Relaxed surfaces of PdCa2Na7 (P4/mmm)

Miller indices refer to the conventional cell with roughly a = 3.8 Å, c = 24.8 Å. A slab's termination, or an adsorbate's site, needn't be the most stable one. Unless it was free, the lattice is the bulk crystal's, which may come from another functional.

A (001) slab (2 Ca, 7 Na and 1 Pd atoms), relaxed in r2SCAN with the first 6 atoms held:
10
Lattice="3.6311 0 0 0 3.6311 0 0 0 38.2765" pbc="T T F"
Na 1.816 1.816 13.069
Na 0 0 15.861
Na 1.816 1.816 18.629
Na 0 0 21.429
Ca 1.816 1.816 24.435
Pd 0 0 26.098
Na 1.816 1.816 7.541
Na 0 0 10.288
Ca 1.816 1.816 27.765
Na 0 0 30.701

A (001) slab (2 Ca, 7 Na and 1 Pd atoms), relaxed in r2SCAN with the first 6 atoms held:
10
Lattice="3.6311 0 0 0 3.6311 0 0 0 38.3082" pbc="T T F"
Na 0 0 13.092
Na 1.816 1.816 15.861
Na 0 0 18.661
Ca 1.816 1.816 21.666
Pd 0 0 23.329
Ca 1.816 1.816 24.992
Na 0 0 7.532
Na 1.816 1.816 10.293
Na 0 0 28.009
Na 1.816 1.816 30.789
